Relaxed point defects in ScLu2SiC (Cmcm)

Each is one defect in a periodic cell, named by the atoms that it adds and removes. Nearby atoms may have rearranged, and its site needn't be the most stable one. Unless it was free, the lattice is the bulk crystal's, which may come from another functional.

One C vacancy (C11Lu24Sc12Si12), relaxed in r2SCAN:
59
Lattice="-3.5219 0 8.9059 -14.0876 0 8.9059 0 -12.1489 0" pbc="T T T"
Sc -3.513 -11.477 2.224
Si -1.755 -9.242 2.231
Sc -1.76 -5.411 2.222
Lu -3.522 -7.625 4.001
Lu -5.296 -1.558 3.957
Lu -1.749 -1.554 3.96
C -5.282 -6.075 4.456
C -1.761 -6.074 4.453
C -7.044 0 4.453
C -3.517 -0.018 4.451
Lu -5.282 -10.606 4.918
Lu -7.043 -4.526 4.908
Lu -3.521 -4.523 4.909
Sc -3.523 -0.701 6.572
Si -10.564 -8.971 6.693
Si -7.038 -8.968 6.69
Si -3.53 -8.991 6.701
Sc -8.805 -6.731 6.68
Sc -5.282 -6.73 6.686
Si -8.81 -2.905 6.67
Si -5.273 -2.911 6.677
Sc -7.036 -0.679 6.672
Lu -5.356 -10.561 8.445
Lu -10.566 -4.532 8.439
Lu -7.046 -4.53 8.438
Lu -12.256 -10.558 8.452
Lu -8.805 -10.592 8.451
Lu -3.52 -4.518 8.45
C -10.578 -12.148 8.907
C -12.33 -6.076 8.904
C -8.805 -6.074 8.906
C -5.279 -6.073 8.908
C -7.031 -0.001 8.905
Lu -14.089 -7.631 9.362
Lu -10.563 -7.619 9.374
Lu -7.043 -7.617 9.373
Lu -12.253 -1.588 9.367
Lu -8.805 -1.557 9.361
Lu -5.354 -1.591 9.36
Sc -10.574 -11.47 11.14
Si -12.337 -9.238 11.134
Si -8.8 -9.244 11.141
Sc -12.328 -5.419 11.126
Sc -8.804 -5.418 11.132
Si -14.079 -3.158 11.111
Si -10.571 -3.181 11.122
Si -7.046 -3.178 11.119
Sc -14.086 -11.448 11.24
Lu -14.088 -7.626 12.903
Lu -10.566 -7.623 12.903
Lu -12.327 -1.543 12.894
C -14.093 -12.131 13.361
C -12.327 -6.074 13.355
Lu -14.087 -4.524 13.811
Lu -15.86 -10.595 13.852
Lu -12.313 -10.591 13.855
Sc -15.85 -6.738 15.589
Si -15.854 -2.907 15.581
Sc -14.096 -0.672 15.588
